Relaxed structures from a DFT study of gaseous PtMe; name: methylplatinum

They can include metastable forms and fragments. An ion may have rearranged or come apart. Learned potentials proposed many of the starting structures.

The neutral form of PtMe (1 C, 3 H and 1 Pt atoms, doublet), relaxed in ωB97X-D3(BJ):
5
pbc="F F F"
Pt -0.427 -0.632 1.639
C 0.042 0.062 -0.161
H -0.819 0.587 -0.586
H 0.886 0.755 -0.078
H 0.319 -0.771 -0.814

The cation of PtMe (1 C, 3 H and 1 Pt atoms, charge +1, singlet), relaxed in ωB97X-D3(BJ):
5
pbc="F F F"
Pt 1.528 0.29 0.869
C -0.183 -0.035 -0.105
H -0.983 0.275 0.572
H -0.147 0.574 -1.012
H -0.215 -1.105 -0.324

The anion of PtMe (1 C, 3 H and 1 Pt atoms, charge -1, singlet), relaxed in ωB97X-D3(BJ):
5
pbc="F F F"
Pt -0.738 -1.345 0.944
C 0.066 0.119 -0.084
H 1.132 -0.082 -0.278
H -0.012 1.069 0.47
H -0.447 0.239 -1.052
